Relaxed structures from a DFT study of Fe on Al's site at the threading screw (c-type) dislocation in AlN (P63mc)

They can include metastable forms and reference structures, such as a clean host or a free molecule. Learned potentials proposed many of the starting structures, and made any amorphous part.

The defect in the dipole's cell (Al335FeN336, charge -1, net moment 4 μB), relaxed in r2SCAN:
672
Lattice="17.0646 -18.8737 2.4891 20.2065 18.8737 -2.4891 0 0 9.9566" pbc="T T T"
N 26.644 11.684 -1.413
N 17.381 11.667 -1.326
N 15.853 14.318 -1.308
N 20.461 11.69 -1.2
N 23.553 11.694 -1.231
N 18.914 14.402 -1.09
Al 14.23 9.889 -1.024
N 22.008 14.402 -1.041
Al 26.67 9.88 -0.871
Al 15.801 7.222 -0.824
Al 17.353 9.88 -0.763
Al 15.798 12.536 -0.82
N 20.454 17.108 -0.782
Al 25.116 7.188 -0.748
Al 20.454 9.886 -0.651
Al 23.561 9.887 -0.688
Al 25.118 12.578 -0.67
Al 17.349 4.503 -0.558
Al 18.902 7.188 -0.647
Al 22.01 7.187 -0.622
Al 18.898 12.583 -0.616
Al 22.007 12.583 -0.567
Al 20.457 4.494 -0.47
Al 23.575 4.488 -0.529
Al 17.338 15.272 -0.502
Al 20.45 15.277 -0.379
Al 18.907 1.807 -0.236
Al 22.022 1.802 -0.233
N 34.393 1.819 -0.234
N 4.912 4.508 -0.104
Al 1.8 0.885 0.099
Al 4.895 0.884 0.097
N 31.256 1.877 0.051
N 7.978 4.616 0.098
Al 14.121 -0.922 0.2
Al 26.596 -0.935 0.232
Al 35.963 0.881 0.152
N 9.332 2.075 0.176
N 32.844 4.53 0.226
Al 7.938 0.929 0.255
Al 32.795 0.913 0.285
N 9.597 7.207 0.401
Al 15.772 -3.579 0.494
Al 25.087 -3.591 0.504
Al 6.451 3.598 0.485
N 11.156 9.891 0.538
N 11.068 -4.498 0.605
N 11.157 4.503 0.589
N 29.798 -4.507 0.658
Al 29.718 -1.476 0.725
Al 11.062 1.501 0.675
N 29.719 4.504 0.687
Al 12.668 -3.526 0.827
Al 7.978 6.352 0.808
N 12.709 7.203 0.759
Al 26.609 -6.331 0.879
Al 28.089 -3.742 0.9
Al 31.325 3.533 0.919
Al 9.446 3.773 0.884
N 28.187 7.193 0.881
N 14.259 9.897 0.878
N 12.872 1.962 1.04
N 26.633 9.878 1.029
N 7.978 -4.484 1.062
N 31.528 -1.96 1.118
N 26.618 4.487 1.112
N 14.281 4.553 1.096
N 15.817 7.209 1.077
N 25.082 7.188 1.148
N 17.362 9.897 1.136
N 15.807 12.596 1.074
Al 11.132 -6.284 1.184
N 9.562 -1.736 1.228
N 28.2 1.734 1.227
Al 11.117 6.306 1.166
N 20.451 9.894 1.25
N 23.542 9.896 1.212
N 25.091 12.597 1.233
Al 9.573 -8.99 1.324
Al 29.742 -6.29 1.263
N 17.346 4.472 1.342
Al 29.78 6.278 1.285
N 18.902 7.181 1.253
N 21.994 7.184 1.279
Al 12.672 9 1.316
N 18.905 12.607 1.283
N 21.998 12.602 1.332
N 4.901 -4.475 1.353
N 20.443 4.472 1.431
N 23.541 4.475 1.374
N 17.347 15.312 1.391
Al 9.565 -3.618 1.517
N 6.428 -1.774 1.534
N 25.068 1.772 1.55
Al 28.221 8.978 1.469
Al 14.219 11.692 1.473
N 20.447 15.304 1.52
Al 8.016 -6.3 1.556
Al 31.338 -3.67 1.633
N 15.77 1.748 1.578
Al 28.21 3.599 1.551
Al 12.703 3.682 1.559
Al 14.236 6.345 1.575
Al 26.663 6.29 1.634
Al 15.786 9.007 1.622
N 3.35 -1.769 1.678
N 34.414 -1.75 1.654
N 18.881 1.767 1.666
N 21.986 1.768 1.669
Al 25.105 8.98 1.719
Al 26.652 11.65 1.67
Al 15.757 14.389 1.746
Al 17.335 6.296 1.812
Al 18.893 8.987 1.801
Al 22.001 8.987 1.836
Al 17.337 11.689 1.752
Al 23.553 11.682 1.847
Al 6.467 -3.609 1.922
Al 15.773 3.607 1.914
Al 25.112 3.602 1.949
Al 20.446 6.29 1.91
Al 23.555 6.289 1.857
Al 20.444 11.687 1.876
N 17.303 -0.93 1.989
N 20.424 -0.925 1.974
N 23.526 -0.933 1.998
N 1.796 0.926 2.001
N 4.899 0.931 2.003
N 35.95 0.932 2.049
Al 18.876 14.387 1.987
Al 21.996 14.38 2.036
Al 3.355 -3.6 2.084
N 14.096 -0.976 2.12
N 26.572 -0.955 2.103
N 7.944 0.943 2.12
Al 18.886 3.599 2.071
Al 21.999 3.597 2.082
Al 7.878 -0.884 2.231
Al 10.667 -0.714 2.209
Al 29.333 0.746 2.217
Al 14.139 0.947 2.187
Al 26.543 0.877 2.222
N 32.757 0.965 2.21
N 18.867 -14.374 2.339
N 18.873 -3.611 2.256
N 21.987 -3.615 2.268
Al 32.764 -0.951 2.274
Al 4.889 -0.91 2.344
Al 17.319 0.91 2.333
Al 23.536 0.907 2.341
Al 20.428 17.072 2.289
N 15.748 -14.369 2.436
N 20.43 -6.295 2.436
N 15.754 -3.617 2.39
N 25.098 -3.627 2.409
Al 1.795 -0.908 2.388
Al 35.95 -0.909 2.393
Al 20.435 0.908 2.361
N 10.972 1.003 2.438
N 6.471 3.623 2.391
N 17.315 -11.685 2.521
N 20.425 -11.678 2.488
N 18.874 -8.988 2.522
N 17.32 -6.297 2.493
N 23.545 -6.304 2.528
N 29.581 -0.974 2.456
N 23.521 -11.645 2.605
N 15.768 -8.997 2.637
N 21.98 -8.978 2.552
N 14.204 -11.667 2.701
N 25.1 -8.995 2.73
N 14.209 -6.336 2.694
N 12.638 -3.679 2.732
Al 15.744 -1.767 2.728
Al 18.873 -1.781 2.66
Al 21.982 -1.782 2.671
Al 3.347 1.783 2.683
N 9.55 3.699 2.744
N 8.023 6.328 2.708
N 26.648 -6.326 2.778
N 28.183 -3.701 2.757
Al 25.067 -1.785 2.78
Al 6.43 1.787 2.78
Al 34.378 1.763 2.803
N 31.288 3.678 2.827
Al 17.314 -15.294 2.885
Al 20.418 -15.294 2.862
N 12.643 -8.987 2.892
Al 20.433 -4.476 2.908
Al 18.874 -12.596 3.038
N 11.078 -11.672 3.003
Al 17.331 -4.477 2.966
Al 23.536 -4.482 2.989
Al 4.904 4.487 2.972
Al 14.21 -15.294 3.056
Al 15.772 -12.595 3.143
Al 21.969 -12.585 3.083
Al 17.333 -9.897 3.149
Al 20.427 -9.885 3.109
Al 18.883 -7.183 3.071
Al 21.979 -7.175 3.094
N 11.084 -6.299 3.085
Al 28.119 -1.849 3.056
Al 9.489 1.854 3.05
N 11.158 6.279 3.067
Al 23.515 -9.867 3.222
N 9.534 -8.986 3.222
Al 15.792 -7.202 3.197
N 29.78 -6.279 3.163
Al 14.244 -4.536 3.178
Al 7.974 4.526 3.229
N 29.735 6.302 3.186
N 12.71 8.972 3.216
Al 14.231 -9.887 3.332
Al 25.074 -7.193 3.272
Al 26.614 -4.512 3.266
Al 12.726 -1.956 3.318
Al 32.886 4.53 3.271
Al 12.673 -12.58 3.39
N 9.423 -3.722 3.387
Al 31.352 1.949 3.417
N 28.068 3.72 3.43
N 28.191 8.992 3.369
N 14.265 11.671 3.371
Al 26.634 -9.873 3.471
Al 12.68 -7.2 3.482
N 7.956 -6.328 3.457
N 31.303 -3.523 3.531
N 12.671 3.526 3.457
N 14.25 6.273 3.469
N 26.608 6.33 3.536
Al 9.565 7.197 3.471
N 15.81 8.976 3.52
Al 11.122 -9.895 3.629
Al 28.187 -7.181 3.575
N 25.081 8.996 3.62
Al 11.125 9.894 3.619
N 17.371 11.675 3.648
N 26.635 11.672 3.571
N 15.84 14.367 3.628
Al 11.101 -4.512 3.671
Al 29.701 -4.483 3.75
Al 11.073 4.5 3.686
N 17.349 6.268 3.711
N 18.908 8.974 3.7
N 21.997 8.984 3.737
N 23.548 11.699 3.748
Al 9.566 -7.208 3.842
N 6.426 -3.575 3.832
N 10.961 -1.371 3.803
N 29.603 1.369 3.841
N 15.787 3.563 3.805
Al 29.74 4.5 3.751
N 20.445 6.272 3.81
N 23.534 6.278 3.759
Al 12.663 7.194 3.848
N 20.456 11.692 3.778
N 25.069 3.576 3.858
N 18.908 14.401 3.889
N 22.008 14.405 3.937
N 3.337 -3.572 3.984
N 18.886 3.572 3.97
N 21.981 3.571 3.981
Al 28.216 7.199 3.951
Al 14.226 9.886 3.957
N 7.899 -0.867 4.077
N 14.129 0.867 4.102
N 26.546 0.863 4.077
Al 26.662 9.875 4.111
Al 15.793 12.568 4.136
Al 7.965 -4.594 4.178
Al 9.284 -2.054 4.211
N 4.876 -0.876 4.244
N 32.757 -0.861 4.19
N 17.311 0.877 4.226
N 23.515 0.874 4.241
Al 27.942 2.041 4.245
Al 14.2 4.49 4.15
Al 26.613 4.581 4.228
Al 15.777 7.192 4.153
Al 25.092 7.214 4.232
Al 17.341 9.88 4.211
N 20.461 17.108 4.19
N 1.786 -0.878 4.286
N 35.939 -0.873 4.286
N 20.426 0.879 4.26
Al 12.468 1.769 4.26
Al 18.888 7.186 4.328
Al 20.446 9.887 4.327
Al 23.552 9.895 4.291
Al 25.116 12.581 4.309
Al 4.897 -4.503 4.431
Al 31.116 -1.781 4.41
Al 17.317 4.493 4.417
Al 21.996 7.192 4.357
Al 18.894 12.583 4.361
Al 22.004 12.586 4.41
Al 20.437 4.495 4.508
Al 23.543 4.498 4.453
Al 17.336 15.276 4.472
N 15.808 -1.823 4.623
N 18.895 -1.811 4.559
N 22.005 -1.812 4.571
N 3.373 1.81 4.583
Al 15.712 1.803 4.598
Al 20.451 15.278 4.596
Al 6.427 -1.808 4.671
N 25.134 -1.815 4.68
Al 34.334 -1.794 4.68
N 6.512 1.81 4.681
Al 18.867 1.806 4.735
Al 25.075 1.799 4.676
N 34.427 1.827 4.702
N 17.311 -15.26 4.786
N 20.425 -15.261 4.763
N 20.445 -4.498 4.809
Al 3.338 -1.807 4.762
Al 21.983 1.804 4.751
N 18.877 -12.577 4.939
N 17.335 -4.506 4.866
N 23.569 -4.502 4.891
N 28.284 -1.896 4.892
N 9.691 1.858 4.907
N 4.935 4.5 4.875
N 14.193 -15.257 4.953
N 15.761 -12.574 5.044
N 21.986 -12.569 4.984
N 17.33 -9.895 5.049
N 20.437 -9.882 5.01
N 18.887 -7.193 4.971
N 21.998 -7.186 4.996
N 23.544 -9.873 5.121
N 15.79 -7.225 5.096
N 14.269 -4.613 5.075
Al 17.353 -0.882 5.061
Al 20.45 -0.885 5.052
Al 23.564 -0.885 5.084
Al 1.81 0.886 5.078
Al 4.928 0.882 5.086
Al 35.977 0.886 5.12
N 8.055 4.517 5.12
Al 17.303 -17.092 5.192
N 14.211 -9.876 5.231
N 25.113 -7.202 5.169
N 26.692 -4.524 5.159
N 12.914 -2.073 5.151
Al 14.31 -0.926 5.226
Al 26.755 -0.935 5.189
Al 8.122 0.924 5.185
N 32.891 4.603 5.169
N 12.651 -12.538 5.283
Al 18.896 -3.577 5.335
Al 22.002 -3.578 5.346
Al 32.924 0.927 5.323
N 31.502 2.048 5.264
Al 18.869 -14.395 5.417
N 26.669 -9.888 5.37
N 12.65 -7.203 5.384
N 9.61 7.196 5.37
Al 15.765 -14.398 5.514
N 11.091 -9.885 5.53
N 28.237 -7.205 5.474
Al 20.44 -6.275 5.515
Al 15.797 -3.595 5.456
Al 25.113 -3.577 5.497
Al 6.474 3.581 5.479
N 11.158 9.886 5.519
Al 17.33 -11.697 5.598
Al 20.425 -11.686 5.566
Al 18.885 -8.985 5.599
Al 21.979 -8.972 5.632
Al 17.344 -6.285 5.567
Al 23.544 -6.275 5.61
N 11.089 -4.5 5.57
N 29.813 -4.514 5.644
N 11.177 4.501 5.58
Al 23.513 -11.667 5.693
Al 15.797 -9.002 5.717
N 9.538 -7.198 5.743
Al 11.185 -1.498 5.653
N 29.718 4.517 5.651
N 12.705 7.19 5.745
Al 14.233 -11.676 5.775
Al 25.084 -8.981 5.81
Al 14.27 -6.347 5.787
Al 28.218 -3.518 5.846
Al 29.786 1.356 5.759
Al 9.577 3.53 5.805
Al 8.018 6.297 5.779
Al 26.647 -6.285 5.852
Al 12.802 -3.769 5.861
N 28.183 7.212 5.852
N 14.262 9.88 5.856
Al 12.678 -8.995 5.969
N 9.375 -1.958 6.023
Al 31.409 3.745 5.956
N 14.268 4.486 6.033
N 15.811 7.186 6.049
N 26.643 9.903 6.011
N 15.85 12.538 6.037
Al 11.121 -11.683 6.088
Al 11.13 -6.301 6.149
N 7.966 -4.549 6.082
N 28 1.941 6.061
N 26.608 4.548 6.131
N 25.078 7.21 6.132
N 17.371 9.871 6.11
N 12.684 1.739 6.198
Al 11.114 6.286 6.157
N 18.904 7.174 6.23
N 20.456 9.89 6.228
N 23.544 9.904 6.191
N 25.104 12.608 6.208
Al 9.573 -8.994 6.299
Al 29.738 -6.279 6.251
N 4.9 -4.469 6.331
N 31.366 -1.807 6.296
N 17.346 4.475 6.32
Al 29.773 6.301 6.254
N 21.996 7.184 6.258
Al 12.674 8.99 6.294
N 18.92 12.593 6.263
N 22.008 12.603 6.311
N 20.447 4.47 6.409
N 23.541 4.474 6.352
Al 28.227 8.995 6.449
Al 14.237 11.674 6.44
N 17.389 15.295 6.383
Al 9.543 -3.678 6.542
N 15.818 1.775 6.502
Al 12.681 3.62 6.489
Al 14.23 6.301 6.528
N 20.474 15.301 6.495
Al 8.011 -6.341 6.559
Al 31.317 -3.634 6.583
N 34.434 -1.761 6.581
N 6.476 -1.745 6.567
N 25.103 1.748 6.574
N 18.897 1.769 6.637
Al 28.192 3.662 6.598
Al 26.658 6.333 6.634
Al 15.787 8.988 6.594
Al 26.676 11.685 6.648
N 3.364 -1.765 6.662
N 22 1.766 6.652
Al 25.11 9 6.702
Al 17.362 11.653 6.73
Al 15.847 14.283 6.746
Al 17.337 6.294 6.79
Al 23.559 6.291 6.836
Al 18.902 8.977 6.779
Al 22.007 8.987 6.814
Al 23.566 11.69 6.825
Al 6.473 -3.604 6.902
Al 15.78 3.61 6.891
Al 25.117 3.598 6.928
Al 20.45 6.287 6.889
Al 20.458 11.681 6.855
N 17.348 -0.93 6.967
N 20.45 -0.926 6.953
N 23.566 -0.935 6.979
N 1.818 0.927 6.978
N 4.941 0.932 6.981
N 35.981 0.936 7.024
Al 18.892 3.6 7.046
Al 18.913 14.372 6.966
Al 22.018 14.379 7.014
N 17.32 -17.06 7.091
Al 3.359 -3.597 7.065
N 26.746 -0.977 7.096
N 14.305 -0.94 7.091
N 8.148 0.977 7.105
Al 22.005 3.595 7.063
N 18.889 -3.612 7.236
N 22.003 -3.615 7.246
Al 8.108 -0.944 7.173
Fe 30.221 -0.599 7.231
Al 11.574 0.722 7.18
Al 14.366 0.887 7.201
Al 26.728 0.924 7.188
N 32.921 0.958 7.187
N 18.878 -14.375 7.318
Al 4.926 -0.908 7.326
Al 32.925 -0.887 7.275
Al 17.357 0.911 7.308
Al 20.453 0.908 7.34
Al 23.566 0.904 7.326
Al 20.48 17.067 7.272
N 15.761 -14.365 7.414
N 20.439 -6.298 7.415
N 15.777 -3.62 7.362
N 25.124 -3.622 7.392
N 11.278 -0.994 7.411
Al 1.808 -0.908 7.364
Al 35.971 -0.907 7.364
N 6.491 3.619 7.375
N 17.324 -11.683 7.499
N 20.436 -11.683 7.467
N 18.881 -8.99 7.5
N 21.991 -8.986 7.532
N 17.33 -6.301 7.468
N 23.555 -6.301 7.509
N 23.546 -11.675 7.589
N 15.776 -8.99 7.617
Al 18.9 -1.781 7.642
Al 22.008 -1.783 7.647
N 14.22 -11.645 7.674
N 25.108 -8.997 7.707
N 14.226 -6.323 7.688
N 26.67 -6.324 7.743
N 12.697 -3.694 7.721
Al 15.817 -1.784 7.749
Al 25.138 -1.77 7.722
N 29.749 1.119 7.705
Al 3.371 1.783 7.657
Al 6.501 1.769 7.715
N 9.607 3.681 7.711
N 8.036 6.337 7.671
Al 20.431 -15.295 7.839
N 28.26 -3.652 7.75
Al 34.442 1.786 7.823
N 31.332 3.709 7.817
Al 17.324 -15.294 7.865
N 12.647 -8.978 7.87
Al 17.345 -4.483 7.941
Al 20.446 -4.478 7.886
Al 14.22 -15.281 8.024
Al 18.881 -12.597 8.017
N 11.087 -11.659 7.99
Al 18.89 -7.185 8.049
Al 23.553 -4.476 7.969
Al 12.757 -1.849 8.024
Al 4.915 4.48 7.953
Al 15.78 -12.589 8.119
Al 21.981 -12.593 8.064
Al 17.339 -9.895 8.128
Al 20.434 -9.889 8.088
Al 21.988 -7.178 8.072
N 11.09 -6.274 8.05
N 11.162 6.3 8.058
Al 23.529 -9.883 8.198
N 9.538 -8.966 8.201
Al 15.803 -7.198 8.184
Al 25.088 -7.191 8.241
N 29.788 -6.298 8.153
Al 14.273 -4.521 8.206
Al 26.655 -4.505 8.199
Al 28.25 -1.87 8.23
Al 31.367 1.859 8.154
Al 8.002 4.539 8.158
N 29.738 6.293 8.154
N 12.712 8.984 8.193
Al 14.239 -9.873 8.312
Al 9.517 1.959 8.299
Al 32.911 4.524 8.292
N 28.195 8.985 8.349
N 14.27 11.67 8.341
Al 12.701 -12.537 8.375
Al 26.637 -9.884 8.447
N 9.576 -3.521 8.44
N 12.822 3.724 8.359
N 14.29 6.328 8.43
Al 12.684 -7.189 8.455
N 7.997 -6.269 8.454
N 31.46 -3.722 8.455
N 28.207 3.554 8.493
N 26.643 6.283 8.529
Al 9.566 7.201 8.455
N 15.821 8.993 8.495
Al 11.124 -9.88 8.61
Al 28.192 -7.186 8.558
Al 11.145 4.513 8.646
N 25.094 8.984 8.599
Al 11.123 9.891 8.596
Al 11.174 -4.495 8.668
Al 29.781 -4.497 8.72
Al 29.807 4.5 8.75
N 17.362 6.277 8.693
N 23.548 6.27 8.735
N 18.916 8.972 8.681
N 22.004 8.98 8.715
Al 9.584 -7.188 8.833
N 6.46 -3.561 8.792
N 11.282 1.375 8.779
N 15.819 3.576 8.801
N 25.1 3.562 8.819
N 20.457 6.271 8.789
Al 12.679 7.208 8.815
N 29.999 -1.291 8.87
N 18.908 3.572 8.946
Al 28.23 7.188 8.939
N 3.361 -3.571 8.964
N 14.344 0.87 9.048
N 22.003 3.57 8.962
Al 8.047 -4.487 9.136
N 8.119 -0.864 9.088
N 33.024 -0.856 9.134
N 26.742 0.858 9.098
Al 14.28 4.595 9.149
Al 9.78 -1.767 9.248
N 4.937 -0.874 9.219
N 17.368 0.878 9.207
N 20.457 0.879 9.239
N 23.571 0.873 9.22
Al 28.452 1.735 9.192
Al 12.96 2.056 9.184
Al 26.688 4.485 9.185
Al 31.629 -2.028 9.256
N 1.825 -0.878 9.263
N 36.018 -0.874 9.264
Al 4.931 -4.492 9.407
N 18.869 -1.808 9.543
N 21.983 -1.813 9.546
Al 6.536 -1.801 9.587
N 25.073 -1.831 9.617
N 3.352 1.813 9.556
N 6.438 1.826 9.611
Al 15.818 1.81 9.638
Al 25.18 1.794 9.602
N 20.436 -15.261 9.739
Al 3.383 -1.805 9.732
N 15.731 -1.807 9.651
Al 34.469 -1.807 9.712
N 17.323 -15.258 9.765
N 17.31 -4.497 9.844
N 20.431 -4.497 9.787
N 14.211 -15.247 9.927
N 18.878 -12.575 9.917
N 23.545 -4.509 9.869
N 12.55 -1.855 9.881
N 15.765 -12.566 10.02
N 21.989 -12.575 9.964
N 17.323 -9.884 10.028
N 20.433 -9.883 9.988
N 18.875 -7.189 9.951
N 21.988 -7.189 9.972
Al 20.434 -0.885 10.03
N 23.538 -9.88 10.095
N 15.766 -7.195 10.081
N 25.092 -7.225 10.141
N 26.618 -4.607 10.095
N 14.19 -4.513 10.097
N 28.009 -2.059 10.092
Al 17.316 -0.88 10.05
Al 23.535 -0.887 10.051
Al 17.325 -17.091 10.172
N 14.209 -9.869 10.211
N 12.664 -12.541 10.273
N 26.666 -9.888 10.349
Al 18.879 -3.576 10.313
Al 21.986 -3.579 10.324
Al 18.878 -14.394 10.395
N 12.637 -7.192 10.354
Al 15.776 -14.388 10.49
Al 20.427 -11.687 10.544
N 11.091 -9.881 10.508
N 28.226 -7.206 10.46
Al 17.332 -6.276 10.55
Al 20.431 -6.274 10.492
Al 17.331 -11.69 10.577
Al 18.881 -8.981 10.578
Al 21.975 -8.975 10.608
Al 23.532 -6.282 10.583
Al 23.517 -11.671 10.662
Al 15.787 -8.984 10.696
N 9.541 -7.19 10.73
Al 14.239 -11.67 10.76
Al 25.074 -8.994 10.786
Al 14.229 -6.293 10.759
Al 12.676 -8.984 10.948
Al 11.125 -11.682 11.061
N 17.308 -17.06 12.073
